Relaxed structures: amorphous SiO2/HfO2 with an oxide layer of 50% B and 50% Na

Each slab has the added oxide between SiO2 below and HfO2 above. Learned potentials melted, quenched and relaxed it. DFT then relaxed only its middle, for up to 12 steps.

A slab (B4Hf24Na4O104Si24), relaxed in r2SCAN:
160
Lattice="10.5 0 0 0 10.5 0 0 0 28" pbc="T T F"
O 4.413 2.258 5.035
O 3.94 5.146 5.085
O 2.058 3.404 5.224
O 4.41 7.723 5.34
O 5.436 10.142 5.427
O 2.868 0.084 5.496
O 1.858 6.798 5.495
O 9.622 7.086 5.543
Si 3.628 3.621 5.569
O 0.536 1.276 5.733
O 7.02 7.79 5.701
Si 4.308 0.776 5.784
Si 3.434 6.524 5.821
O 0.703 9.109 5.914
Si 5.616 8.594 5.99
O 10.113 3.799 6.065
Si 0.883 2.815 6.153
O 7.891 5.193 6.174
Si 0.564 7.515 6.171
Si 1.424 10.497 6.232
Si 8.194 6.815 6.295
Si 8.693 3.921 6.838
O 8.135 2.381 6.886
O 3.928 3.719 7.158
O 4.317 1.161 7.376
O 3.536 6.479 7.431
O 5.439 8.671 7.607
O 1.507 2.741 7.67
O 0.491 7.145 7.768
O 1.609 0.13 7.854
O 6.822 0.281 7.904
O 8.406 7.182 7.875
Si 4.563 2.6 8.113
Si 7.302 1.797 8.17
O 6.127 2.892 8.21
O 8.848 4.271 8.399
Si 1.221 1.483 8.657
Si 9.74 7.282 8.814
Si 6.03 9.64 8.758
O 10.129 1.445 8.853
Si 3.634 6.598 9.017
O 2.456 5.593 9.52
O 9.803 8.754 9.462
O 3.88 2.941 9.566
O 3.149 8.036 9.649
O 7.817 1.766 9.708
O 5.029 6.031 9.67
O 6.976 8.721 9.722
O 4.936 10.273 9.756
Si 8.962 4.639 9.94
O 9.789 6.072 9.943
O 1.763 1.794 10.164
Si 9.339 1.754 10.236
O 7.454 4.878 10.384
Si 2.721 2.989 10.701
O 9.614 3.324 10.707
B 2.144 5.637 10.831
Si 6.048 5.493 10.854
Si 9.908 9.325 10.989
Si 2.462 8.345 11.127
O 9.659 0.446 11.155
O 1.844 4.356 11.301
Si 7.095 8.355 11.319
O 0.978 8.992 11.317
Si 4.895 10.256 11.399
O 2.258 6.739 11.647
O 6.517 6.856 11.636
O 5.213 1.301 11.745
O 5.378 4.239 11.655
O 8.665 8.563 11.745
O 3.489 9.452 11.786
O 6.105 9.4 12.048
O 3.336 2.782 12.178
Si 4.982 2.79 12.412
Hf 1.829 4.097 13.669
O 5.463 2.823 13.884
O 1.55 2.289 14.19
O 0.131 4.459 14.408
O 0.926 8.402 14.43
Na 1.739 0.028 14.455
O 8.877 2.333 14.459
Na 7.783 4.203 14.807
O 3.098 4.811 14.939
B 8.517 1.136 15.032
O 7.203 0.762 15.205
B 0.171 7.828 15.244
O 9.631 0.413 15.49
O 3.742 0.528 15.488
Hf 5.463 1.619 15.61
Hf 0.12 2.644 15.629
O 9.88 7.246 16.054
O 5.834 3.409 16.51
O 1.32 1.327 16.833
O 1.054 4.13 16.851
Hf 3.06 5.166 16.9
O 8.243 5.269 16.899
O 9.218 2.303 17.147
O 4.832 6.274 17.167
O 1.692 6.576 17.25
Hf 3.024 0.249 17.45
O 5.004 1.03 17.489
Hf 10.232 5.593 17.48
Hf 10.051 0.319 17.576
Hf 6.45 5.041 17.639
O 1.025 9.534 18.005
O 8.256 10.054 18.028
O 3.466 8.875 18.096
O 3.709 3.818 18.215
B 7.072 10.268 18.682
Na 8.303 7.914 18.819
O 6.223 9.21 18.784
Hf 4.97 2.424 18.884
Na 1.479 2.923 18.872
Hf 4.95 7.658 18.863
Hf 1.657 7.82 18.858
Hf 8.658 2.83 18.993
O 6.723 3.622 19.019
O 9.902 4.282 18.989
O 10.357 6.869 19.059
O 6.545 6.384 19.211
O 6.841 1.018 19.296
O 3.261 1.213 19.257
O 10.055 1.286 19.343
O 3.243 6.6 19.4
O 1.461 2.432 20.996
O 4.963 2.43 20.994
O 8.463 2.43 20.994
O 1.462 7.683 21.004
O 4.961 7.681 20.999
O 8.466 7.68 21.002
O 1.464 5.157 21.196
O 4.963 5.156 21.195
O 8.465 5.155 21.194
O 1.464 10.405 21.193
O 4.965 10.404 21.191
O 8.468 10.403 21.194
Hf 3.214 1.02 21.479
Hf 6.717 1.018 21.478
Hf 10.215 1.02 21.481
Hf 3.213 6.271 21.487
Hf 6.715 6.269 21.485
Hf 10.214 6.271 21.488
Hf 1.463 3.683 22.582
Hf 4.963 3.681 22.58
Hf 8.464 3.681 22.58
Hf 1.464 8.936 22.586
Hf 4.965 8.934 22.583
Hf 8.466 8.933 22.585
O 3.216 2.389 22.95
O 6.714 2.389 22.948
O 10.211 2.388 22.953
O 3.213 4.829 23.01
O 6.714 4.829 23.008
O 10.214 4.828 23.01
O 3.22 7.64 22.959
O 6.712 7.641 22.953
O 10.212 7.638 22.962
O 3.213 10.082 23.006
O 6.716 10.081 23.005
O 10.216 10.08 23.009

A slab (B4Hf24Na4O104Si24), relaxed in r2SCAN:
160
Lattice="10.5 0 0 0 10.5 0 0 0 29" pbc="T T F"
O 0.461 9.756 5.486
O 0.655 1.933 5.591
O 9.621 7.134 5.681
O 3.019 0.403 5.919
O 9.746 4.379 5.985
Si 1.363 0.512 6.095
Si 9.87 8.713 6.18
O 8.379 9.39 6.169
Si 10.28 2.947 6.576
Si 9.252 5.818 6.629
O 5.738 10.232 6.599
O 7.651 5.815 7.034
O 3.642 8.702 7.037
Si 4.124 10.233 6.976
O 8.962 2.128 7.114
O 4.944 6.432 7.112
Si 7.14 9.61 7.226
O 2.16 6.698 7.575
O 0.056 8.493 7.632
O 1.25 0.537 7.712
Si 3.674 7.267 7.748
Si 6.43 6.566 7.827
O 0.745 3.134 7.892
O 6.796 8.162 7.89
O 10.139 5.967 7.985
Si 0.728 7.141 8.228
O 7.773 0.113 8.34
O 4.055 0.388 8.47
Si 8.644 1.46 8.566
Si 0.999 1.764 8.748
O 6.143 5.999 9.349
O 3.961 7.389 9.343
O 10.081 1.287 9.353
O 2.291 1.941 9.697
O 7.943 2.359 9.725
Si 3.779 1.275 9.82
O 0.703 7.195 9.815
O 4.904 2.45 10.147
Si 4.691 6.211 10.207
O 3.386 5.245 10.55
O 1.952 9.403 10.681
Si 1.092 8.178 11.058
O 3.944 0.419 11.195
Si 8.413 2.109 11.294
Na 8.119 5.508 11.3
Na 3.868 8.733 11.492
O 8.996 0.652 11.645
Si 5.527 2.88 11.616
O 5.777 4.497 11.638
O 5.087 6.903 11.593
O 9.444 3.317 11.732
O 10.16 8.617 11.76
O 6.979 2.262 12.033
Si 2.554 5.565 11.976
O 1.88 7.05 12.021
O 1.391 4.425 12.223
Si 9.434 9.847 12.513
Si 3.799 0.868 12.764
O 4.538 2.324 12.793
Si 5.412 5.686 12.8
Si 0.016 3.856 12.894
O 6.902 6.58 13.001
O 8.031 9.197 13.021
O 3.731 5.535 13.102
O 2.286 1.024 13.251
O 9.713 5.146 13.504
O 4.573 10.17 13.544
O 10.406 10.407 13.711
Si 7.494 7.868 13.797
O 0.301 2.593 13.883
Si 0.951 1.099 14.181
O 5.778 4.761 14.155
O 8.885 7.242 14.414
B 9.212 5.875 14.602
O 6.282 8.448 14.705
Si 4.901 9.293 14.91
O 3.665 8.216 14.993
B 5.33 5 15.397
B 3.408 6.965 15.509
Na 0.284 8.387 15.569
O 1.367 0.781 15.696
Na 6.919 2.507 15.7
O 4.531 6.119 15.737
O 9.078 5.357 15.796
O 2.138 6.591 15.834
O 4.962 10.282 16.156
O 8.899 1.271 16.328
O 5.728 4.294 16.465
B 9.3 2.392 16.981
O 8.421 3.404 17.287
O 7.422 9.161 17.538
O 10.352 7.204 17.598
Hf 1.596 0.818 17.717
O 3.418 1.885 17.706
O 0.039 2.281 17.652
Hf 8.893 5.532 17.818
Hf 1.769 6.083 17.8
O 3.651 7.194 17.808
O 6.735 1.396 17.914
O 3.234 4.669 17.897
Hf 5.074 5.648 17.931
O 6.994 6.432 17.851
O 0.275 4.775 17.986
Hf 8.497 0.174 18.094
Hf 4.91 0.485 18.057
O 0.066 9.968 18.112
O 2.938 9.916 18.384
O 5.401 4.115 19.222
Hf 7.035 8.069 19.189
Hf 7.112 2.914 19.295
Hf 3.447 3.172 19.328
Hf 10.277 8.284 19.304
O 5.369 9.402 19.255
Hf 3.645 8.329 19.383
Hf 0.123 3.351 19.458
O 8.661 4.255 19.549
O 1.62 1.711 19.644
O 1.694 7.297 19.582
O 8.675 1.583 19.718
O 8.803 6.864 19.665
O 8.604 9.377 19.727
O 5.056 1.658 19.807
O 5.225 6.882 19.764
O 1.803 4.263 19.933
O 3.454 2.771 21.418
O 6.955 2.772 21.419
O 10.457 2.77 21.421
O 3.457 8.021 21.416
O 6.959 8.023 21.415
O 10.459 8.023 21.414
O 3.456 0.244 21.611
O 6.958 0.246 21.613
O 10.456 0.243 21.614
O 3.457 5.495 21.614
O 6.954 5.494 21.613
O 10.453 5.494 21.615
Hf 1.706 1.358 21.902
Hf 5.207 1.359 21.9
Hf 8.708 1.36 21.904
Hf 1.705 6.608 21.898
Hf 5.206 6.61 21.9
Hf 8.704 6.608 21.901
Hf 3.455 4.022 23.003
Hf 6.953 4.022 23.003
Hf 10.455 4.022 23.005
Hf 3.456 9.272 23
Hf 6.957 9.273 23
Hf 10.456 9.27 23.002
O 1.706 2.726 23.375
O 5.205 2.726 23.373
O 8.707 2.728 23.375
O 1.705 5.168 23.426
O 5.205 5.168 23.427
O 8.702 5.168 23.429
O 1.705 7.977 23.37
O 5.208 7.978 23.371
O 8.706 7.977 23.372
O 1.707 10.418 23.428
O 5.205 10.418 23.425
O 8.705 10.419 23.43

A slab (B4Hf24Na4O104Si24), relaxed in r2SCAN:
160
Lattice="10.5 0 0 0 10.5 0 0 0 29" pbc="T T F"
O 3.448 8.718 5.47
O 0.634 7.739 5.625
O 6.03 9.548 5.6
O 8.596 8.468 5.958
O 4.009 0.845 6.066
O 7.993 0.663 6.231
Si 2.166 7.961 6.196
Si 4.506 9.771 6.181
O 9.42 3.087 6.35
O 9.349 5.873 6.441
O 2.666 6.396 6.422
Si 7.485 9.611 6.373
O 3.148 3.468 6.534
Si 9.773 7.464 6.514
O 10.472 0.589 6.616
Si 9.185 1.55 6.909
Si 3.411 1.947 7.129
Si 2.521 4.906 7.13
Si 9.834 4.478 7.155
O 0.948 4.583 7.304
O 1.863 9.152 7.31
Si 1.078 0.036 7.672
O 2.069 1.305 7.787
O 4.611 9.432 7.779
O 7.209 9.273 7.935
O 10.144 7.732 8.091
O 4.399 2.02 8.426
O 8.902 1.745 8.51
O 3.348 5.159 8.487
O 9.188 4.302 8.644
Si 5.838 8.989 8.733
O 0.243 10.16 9.011
O 5.655 7.423 9.122
Si 10.218 8.68 9.384
Si 9.395 2.934 9.469
O 0.492 2.902 9.677
Si 4.17 2.325 10.025
Si 3.452 5.157 10.14
O 5.865 9.848 10.122
O 4.492 3.853 10.176
O 2.388 6.463 10.209
O 8.9 8.706 10.307
O 0.891 8.279 10.397
O 2.611 1.928 10.466
Si 5.949 6.754 10.618
O 7.376 5.923 10.728
O 10.157 5.999 10.784
O 8.672 2.81 10.897
Si 1.475 3.011 10.949
O 4.607 5.997 11.043
Si 1.082 6.786 11.014
Na 1.853 10.271 11.09
O 5.007 1.647 11.245
O 2.299 4.365 11.206
Si 8.744 5.947 11.631
Si 6.192 9.504 11.691
O 6.056 7.901 11.763
Si 8.898 8.822 11.954
O 0.457 2.821 12.221
O 7.7 9.856 12.198
Si 9.333 3.101 12.366
O 8.682 7.307 12.537
O 8.913 4.672 12.635
O 1.286 7.008 12.628
O 10.327 9.281 12.559
Si 4.58 1.183 12.749
O 2.954 0.86 12.799
O 5.236 10.184 12.783
Na 3.257 5.591 13.115
O 2.26 9.257 13.422
O 8.713 2.169 13.488
Si 0.89 8.382 13.456
B 2.647 0.015 13.864
O 4.842 2.062 14.047
O 3.18 4.163 14.818
O 9.188 10.371 14.83
Si 8.965 1.457 14.948
O 0.485 8.092 14.94
O 2.812 0.361 15.138
O 10.383 2.146 15.441
Hf 3.582 2.259 15.686
O 4.207 6.154 15.745
B 3.811 4.82 15.808
Na 7.941 5.667 15.782
O 7.727 1.761 15.923
Na 2.509 8.603 16.186
Hf 9.743 9.128 16.299
B 0.44 2.402 16.653
O 9.142 7.341 16.831
O 1.796 2.548 16.867
O 4.191 4.061 16.888
B 4.872 6.403 16.972
O 4.77 1.682 17.123
O 6.205 6.368 17.136
O 0.827 9.747 17.262
O 9.104 4.728 17.409
Hf 6.808 1.07 17.552
O 8.429 10.004 17.575
O 10.212 2.492 17.811
O 5.71 9.886 17.855
O 4.097 6.665 18.069
O 6.651 3.136 18.155
O 1.046 6.5 18.401
Hf 9.491 6.358 18.489
Hf 4.728 3.176 18.763
Hf 8.553 3.467 18.864
O 2.66 0.965 19.059
Hf 1.296 2.802 19.183
O 2.785 4.227 19.218
Hf 6.323 6.562 19.232
O 7.903 7.824 19.217
Hf 1.254 9.986 19.173
Hf 4.383 10.009 19.244
O 7.937 1.245 19.257
O 2.754 8.64 19.27
Hf 2.612 6.351 19.393
O 7.945 5.279 19.498
Hf 8.402 9.733 19.557
O 10.452 4.321 19.734
O 10.227 8.672 19.73
O 5.145 1.342 19.763
O 5.263 4.851 19.783
O 0.151 1.131 19.856
O 5.293 8.245 19.885
O 1.414 2.998 21.413
O 6.664 2.988 21.413
O 1.416 6.486 21.407
O 6.665 6.49 21.41
O 1.416 9.989 21.412
O 6.666 9.984 21.413
O 4.138 2.987 21.606
O 9.387 2.992 21.604
O 4.14 6.487 21.603
O 9.39 6.49 21.6
O 4.14 9.986 21.604
O 9.392 9.993 21.606
Hf 0.004 1.243 21.896
Hf 5.255 1.237 21.897
Hf 0.007 4.741 21.894
Hf 5.255 4.739 21.896
Hf 0.007 8.239 21.891
Hf 5.258 8.237 21.896
Hf 2.67 2.989 22.995
Hf 7.92 2.989 22.997
Hf 2.671 6.487 22.992
Hf 7.923 6.488 22.994
Hf 2.671 9.986 22.994
Hf 7.922 9.987 22.995
O 1.378 1.245 23.366
O 3.818 1.236 23.419
O 6.627 1.238 23.366
O 9.068 1.24 23.422
O 1.379 4.745 23.369
O 3.82 4.738 23.42
O 6.63 4.742 23.366
O 9.071 4.74 23.419
O 1.38 8.238 23.363
O 3.82 8.237 23.42
O 6.63 8.239 23.37
O 9.072 8.238 23.416

A slab (B4Hf24Na4O104Si24), relaxed in r2SCAN:
160
Lattice="10.5 0 0 0 10.5 0 0 0 28" pbc="T T F"
O 0.962 0.732 5.221
O 6.463 9.793 5.167
O 8.982 10.395 5.228
O 3.79 0.089 5.449
O 8.366 7.775 5.405
O 9.45 2.54 5.469
O 7.145 3.904 5.548
Si 7.912 9.303 5.746
Si 9.97 1.032 5.828
O 9.337 5.275 5.778
O 4.889 5.607 5.851
O 4.597 8.189 5.896
Si 5.062 9.721 6.005
Si 2.286 0.317 6.085
O 4.737 3.018 6.091
Si 8.681 3.822 6.116
Si 5.747 4.28 6.283
Si 9.066 6.73 6.46
Si 4.341 6.861 6.756
O 0.046 7.358 6.79
O 1.889 9.407 6.796
O 2.49 1.681 6.958
O 2.732 6.909 7.102
Si 3.699 2.698 7.281
O 9.979 0.842 7.444
Si 1.471 7.931 7.354
O 7.829 9.237 7.38
O 5.452 10.163 7.544
O 8.748 3.639 7.736
O 8.011 6.479 7.72
O 3.157 4.156 7.821
O 6.177 4.528 7.834
O 5.326 6.929 8.066
Si 6.609 5.971 8.44
Si 6.807 9.943 8.434
O 4.516 2.015 8.5
O 0.675 4.201 8.46
O 7.613 0.845 8.76
Si 9.24 0.788 8.866
O 1.121 8.103 8.944
Si 9.716 3.676 9.039
Si 2.165 4.178 9.113
O 9.681 9.868 9.498
O 9.72 2.148 9.664
O 2.404 2.728 9.868
O 7.031 5.963 9.94
O 6.772 9.191 9.886
Si 4.016 2.381 10.002
Si 10.416 8.485 9.967
O 2.649 5.324 10.152
O 9.224 4.612 10.297
O 9.399 7.225 10.251
O 4.691 3.736 10.554
Si 8.434 5.995 10.726
O 4.24 1.127 10.98
Si 3.88 5 11.241
O 4.962 6.193 11.356
O 0.602 8.898 11.367
Si 7.075 9.33 11.527
Na 2.449 10.152 11.843
O 6.522 0.276 11.982
O 8.624 9.216 12.016
O 7.727 6.068 12.212
O 6.231 8.193 12.272
Si 5.096 0.947 12.392
Na 9.184 2.344 12.543
Si 6.09 6.589 12.475
O 3.301 4.665 12.669
Si 10.127 9.287 12.677
O 10.45 0.39 12.898
O 5.449 2.374 13.029
O 4.113 0.078 13.283
O 0.239 8.356 13.798
B 0.756 0.975 13.896
O 7.811 3.212 13.942
O 5.601 6.098 13.914
O 0.422 2.278 14.159
Si 6.394 2.708 14.342
O 1.746 0.294 14.463
Hf 3.745 4.783 14.629
Na 7.865 5.376 14.615
O 2.533 3.189 14.745
B 1.207 3.157 14.928
O 8.444 9.879 14.888
O 2.728 6.409 15.056
O 5.516 3.775 15.239
O 10.33 6.143 15.314
O 5.304 9.399 15.338
Hf 3.587 10.433 15.3
O 6.148 1.478 15.42
Hf 1.157 7.627 15.481
O 0.561 3.952 15.825
Na 4.826 7.334 15.805
B 10.135 4.959 15.945
B 9.306 10.13 15.909
O 2.77 8.886 16.227
Hf 6.857 10.127 16.188
O 10.269 9.221 16.314
O 8.927 0.713 16.707
O 8.992 4.8 16.66
O 3.592 1.248 16.832
O 3.842 4.382 16.826
Hf 5.164 2.705 17.097
O 7.815 8.603 17.37
O 1.145 7.378 17.586
O 6.388 0.68 17.872
O 6.911 3.201 17.898
O 4.99 8.26 17.878
Hf 10.034 8.519 18.226
O 1.568 2.911 18.41
Hf 8.144 4.794 18.443
O 6.55 5.988 18.357
Hf 2.967 8.349 18.353
Hf 8.155 1.401 18.479
Hf 2.794 4.465 18.495
O 1.262 9.864 18.526
Hf 2.352 1.06 18.585
Hf 6.642 7.845 18.76
O 4.116 2.995 18.97
O 3.414 6.443 18.995
O 9.167 6.689 18.976
O 9.158 3.067 19.056
O 3.755 10.127 19.087
O 9.127 10.136 19.09
O 2.619 1.284 20.648
O 7.872 1.29 20.634
O 7.872 4.786 20.634
O 2.622 8.272 20.648
O 7.875 8.284 20.631
O 2.62 4.773 20.655
O 5.143 1.286 20.832
O 10.397 1.286 20.844
O 5.145 4.784 20.837
O 10.398 4.784 20.847
O 5.146 8.282 20.828
O 10.401 8.286 20.839
Hf 4.025 3.034 21.134
Hf 9.282 3.036 21.126
Hf 4.028 6.532 21.133
Hf 9.283 6.536 21.122
Hf 4.029 10.032 21.125
Hf 9.284 10.036 21.123
Hf 1.365 1.282 22.235
Hf 6.613 1.286 22.217
Hf 1.363 4.781 22.239
Hf 6.617 4.786 22.219
Hf 1.365 8.281 22.233
Hf 6.616 8.285 22.214
O 2.656 3.026 22.612
O 7.904 3.039 22.591
O 2.655 6.53 22.607
O 7.904 6.54 22.586
O 2.656 10.027 22.596
O 5.465 10.036 22.647
O 7.904 10.036 22.584
O 0.213 3.033 22.663
O 5.465 3.035 22.653
O 0.212 6.536 22.659
O 5.465 6.539 22.653
O 0.214 10.033 22.66

A slab (B4Hf24Na4O104Si24), relaxed in r2SCAN:
160
Lattice="10.5 0 0 0 10.5 0 0 0 28" pbc="T T F"
O 3.967 4.629 5.015
O 3.258 1.998 5.251
O 1.226 3.705 5.307
O 4.621 7.228 5.348
Si 2.859 3.557 5.61
O 6.643 5.344 5.678
Si 5.016 5.669 5.762
O 6.356 9.007 6.013
O 9.648 1.973 6.079
O 9.304 4.615 6.058
O 8.404 7.239 6.116
O 3.869 9.921 6.067
O 8.76 9.915 6.24
Si 10.417 3.417 6.289
Si 4.815 8.59 6.282
Si 8.084 5.656 6.443
Si 3.644 0.997 6.497
Si 7.81 8.662 6.645
Si 8.967 0.831 7.027
O 5.014 1.647 7.086
O 2.965 3.715 7.222
O 4.716 5.544 7.34
O 2.458 1.23 7.639
O 7.546 1.38 7.586
O 0.539 3.223 7.808
O 4.599 8.04 7.812
O 2.336 6.853 7.996
O 8.011 5.58 8.072
Si 6.07 1.26 8.233
Si 2.073 2.758 8.174
Si 3.93 6.607 8.238
O 9.85 0.458 8.322
O 7.625 8.585 8.278
O 5.637 10.237 8.601
O 10.43 6.488 8.796
O 0.984 8.976 8.887
Si 1.239 7.39 9.068
Si 9.054 5.771 9.305
Si 6.648 9.254 9.381
O 5.806 2.173 9.502
Si 0.173 10.242 9.511
O 2.561 3.178 9.659
O 4.156 6.167 9.766
O 9.242 4.269 9.893
O 7.553 10.304 10.215
O 1.075 0.862 10.278
O 5.94 8.266 10.441
O 8.507 6.672 10.555
O 1.856 7.164 10.569
O 9.744 9.678 10.734
Si 5.92 2.286 11.098
Si 3.205 6.413 11.054
Si 3.063 3.446 11.179
B 8.516 10.059 11.156
O 7.404 2.837 11.339
Si 8.844 3.558 11.302
O 4.64 3.214 11.473
O 10.014 2.523 11.627
O 2.799 4.979 11.677
Si 0.828 1.572 11.754
O 5.769 0.949 11.996
Si 5.638 7.814 11.978
O 2.152 2.485 12.099
Si 8.225 6.294 12.12
O 4.101 7.262 12.113
O 8.624 4.753 12.364
O 6.645 6.607 12.384
O 8.167 10.202 12.463
O 0.695 0.585 12.959
O 5.84 9.057 12.992
Si 6.628 10.485 12.989
O 9.028 7.109 13.232
B 10.341 7.155 13.733
O 0.372 8.345 13.936
O 0.565 6 13.993
O 6.705 0.679 14.437
Na 2.98 5.804 14.497
Hf 0.108 10.2 14.655
Na 2.268 1.975 14.837
B 0.323 4.849 14.784
O 9.309 1.329 14.941
O 9.545 4.512 15.122
O 1.446 4.195 15.214
Na 7.522 5.899 15.258
O 2.004 10.187 15.271
O 8.701 9.536 15.369
O 5.474 4.88 15.451
Si 7.958 0.639 15.569
Na 5.543 2.639 15.697
O 7.63 2.097 16.58
B 4.848 5.157 16.571
O 3.456 5.326 16.701
O 3.493 2.568 16.861
Hf 9.2 3.513 16.86
O 0.152 10.255 16.936
O 7.114 10.366 16.9
O 0.449 2.402 17.005
O 0.33 7.801 17.002
O 3.811 7.96 16.988
Hf 2.185 9.338 17.045
O 4.051 10.44 16.974
O 7.222 7.774 17.056
Hf 1.981 3.861 17.345
Hf 9.075 8.94 17.337
O 7.995 4.96 17.524
Hf 5.519 9.143 17.493
O 0.096 4.858 17.606
O 5.419 5.487 17.835
Hf 0.265 1.109 18.525
Hf 3.843 1.363 18.459
Hf 7.182 6.396 18.506
Hf 3.699 6.569 18.486
O 2.085 0.11 18.59
Hf 7.241 1.253 18.56
Hf 0.461 6.535 18.559
O 2.165 5.314 18.829
O 8.956 10.397 18.75
O 5.606 2.484 18.938
O 9.02 2.511 18.897
O 9.048 7.473 18.937
O 2.058 2.58 19.028
O 5.49 7.728 19.034
O 2.074 7.861 18.964
O 5.621 10.446 18.954
O 0.301 1.36 20.648
O 0.303 6.61 20.649
O 3.805 1.361 20.653
O 7.302 1.363 20.651
O 3.805 6.611 20.651
O 7.298 6.612 20.653
O 0.305 3.886 20.844
O 3.806 3.888 20.844
O 7.3 3.889 20.846
O 0.303 9.138 20.844
O 3.806 9.137 20.845
O 7.301 9.139 20.843
Hf 2.055 2.772 21.131
Hf 5.553 2.771 21.136
Hf 9.052 2.772 21.133
Hf 2.053 8.023 21.13
Hf 5.553 8.021 21.134
Hf 9.052 8.023 21.133
Hf 0.304 0.11 22.233
Hf 3.806 0.107 22.236
Hf 7.304 0.108 22.235
Hf 0.305 5.358 22.232
Hf 3.805 5.357 22.235
Hf 7.302 5.357 22.237
O 2.05 1.403 22.605
O 5.557 1.402 22.611
O 9.055 1.402 22.608
O 9.055 6.649 22.603
O 2.05 6.652 22.602
O 5.553 6.651 22.609
O 2.056 4.21 22.659
O 5.551 4.207 22.666
O 9.053 4.208 22.659
O 2.056 9.462 22.657
O 5.554 9.459 22.662
O 9.052 9.46 22.659

A slab (B4Hf24Na4O104Si24), relaxed in r2SCAN:
160
Lattice="10.5 0 0 0 10.5 0 0 0 29" pbc="T T F"
O 2.502 4.258 5.382
O 5.231 5.897 5.604
O 10.445 3.09 5.801
Si 3.899 4.96 6.032
O 7.493 2.953 6.226
O 7.966 6.501 6.261
Si 1.437 3.488 6.395
O 4.702 3.563 6.359
Si 9.06 3.06 6.741
Si 6.396 6.218 6.748
O 0.376 6.528 6.774
O 3.147 6.063 7.004
O 2.119 2.193 7.059
Si 6.14 3.351 7.108
Si 9.309 6.097 7.144
O 9.16 4.525 7.385
O 5.918 7.503 7.604
O 6.425 4.864 7.685
Si 1.668 5.991 7.694
O 9.197 1.808 7.774
O 1.319 4.409 7.755
O 5.834 2.175 8.178
O 5.696 10.062 8.342
O 3.481 0.656 8.424
Si 2.323 1.757 8.612
O 9.209 6.753 8.592
Si 5.029 0.92 8.842
Si 6.169 8.598 8.763
O 7.749 8.847 8.955
O 0.892 1.212 9.133
O 1.892 6.64 9.174
Si 9.854 1.72 9.257
O 2.966 2.813 9.656
Si 8.816 7.861 9.684
O 9.873 3.175 9.973
O 5.393 7.956 9.987
O 10.118 8.757 10.076
O 9.231 0.678 10.314
O 5.061 1.379 10.405
Si 1.274 6.095 10.645
O 10.14 5.771 10.658
Si 4.05 2.592 10.863
O 4.803 4.023 11.007
Si 10.324 4.207 11.134
O 8.219 7.497 11.123
Si 10.052 10.014 11.075
O 1.487 4.499 11.199
Si 4.819 8.06 11.477
O 3.859 9.341 11.538
O 4.29 6.528 11.826
O 1.65 7.155 11.773
O 1.069 10.072 11.763
Si 5.208 5.194 12.062
O 6.742 5.71 12.076
O 3.339 1.986 12.196
O 9.604 3.755 12.505
Si 7.377 7.173 12.458
O 6.119 8.262 12.46
O 9.375 9.979 12.616
Hf 3.047 0.1 12.849
O 7.038 3.181 13.305
Si 0.35 9.725 13.328
Si 1.695 7.228 13.423
O 4.978 4.457 13.498
Na 2.539 3.838 13.621
O 2.812 8.442 13.713
Si 8.577 3.554 13.786
O 0.379 8.185 13.789
O 8.106 7.396 13.855
Na 7.146 9.825 13.865
O 1.336 0.215 14.105
B 5.991 3.69 14.066
O 1.915 5.894 14.168
O 4.4 10.011 14.204
B 3.997 8.709 14.399
O 8.355 4.855 14.643
O 9.245 2.386 14.724
O 4.554 7.668 15.031
O 3.264 2.512 15.331
O 5.862 3.412 15.381
O 7.242 0.891 15.486
B 5.779 7.665 15.709
Hf 8.367 6.494 15.754
O 6.435 8.845 15.88
Na 1.42 1.431 16.001
Si 8.62 1.554 16.002
O 6.317 6.477 16.037
Si 4.458 2.947 16.237
Na 2.871 5.813 16.217
O 9.639 0.346 16.417
O 10.132 5.809 16.374
Hf 6.074 0.055 16.918
O 4.221 10.02 17.083
O 5.332 1.984 17.249
O 4.356 4.266 17.22
O 8.276 2.593 17.296
O 0.524 2.809 17.465
O 8.427 7.888 17.495
O 7.949 5.222 17.588
O 3.669 7.382 17.641
O 0.814 8.357 17.718
Hf 9.918 4.456 17.773
Hf 6.302 4.032 17.857
Hf 2.709 9.198 17.936
Hf 9.576 9.517 18.016
O 1.819 0.455 18.211
O 7.501 0.048 18.341
O 1.373 5.173 18.272
O 6.048 5.644 19.095
Hf 0.943 1.909 19.155
B 2.284 4.689 19.203
Hf 7.853 6.863 19.171
O 9.84 0.565 19.314
Hf 8.151 1.738 19.322
O 9.701 5.862 19.343
Hf 4.535 6.93 19.328
Hf 0.881 6.987 19.317
O 6.585 3.049 19.54
O 2.415 3.396 19.61
O 9.67 3.132 19.68
O 6.218 8.134 19.659
O 9.687 8.34 19.746
O 2.855 5.753 19.845
O 2.726 8.437 19.768
O 0.978 1.927 21.377
O 4.476 1.927 21.377
O 7.978 1.929 21.376
O 0.979 7.177 21.378
O 4.477 7.177 21.38
O 7.981 7.178 21.379
O 0.984 4.454 21.573
O 4.483 4.453 21.573
O 7.983 4.455 21.57
O 0.982 9.703 21.573
O 4.482 9.702 21.573
O 7.982 9.704 21.57
Hf 2.732 3.338 21.863
Hf 6.233 3.34 21.86
Hf 9.733 3.34 21.86
Hf 2.731 8.589 21.864
Hf 6.232 8.591 21.862
Hf 9.732 8.59 21.863
Hf 0.982 0.675 22.961
Hf 4.483 0.676 22.961
Hf 7.983 0.676 22.959
Hf 0.984 5.925 22.963
Hf 4.484 5.923 22.963
Hf 7.984 5.925 22.962
O 2.729 1.968 23.336
O 6.23 1.97 23.332
O 9.73 1.97 23.332
O 2.729 7.218 23.338
O 6.23 7.219 23.334
O 9.732 7.219 23.336
O 2.735 4.777 23.388
O 6.235 4.778 23.387
O 9.734 4.778 23.386
O 2.733 10.027 23.387
O 6.234 10.028 23.386
O 9.732 10.028 23.386
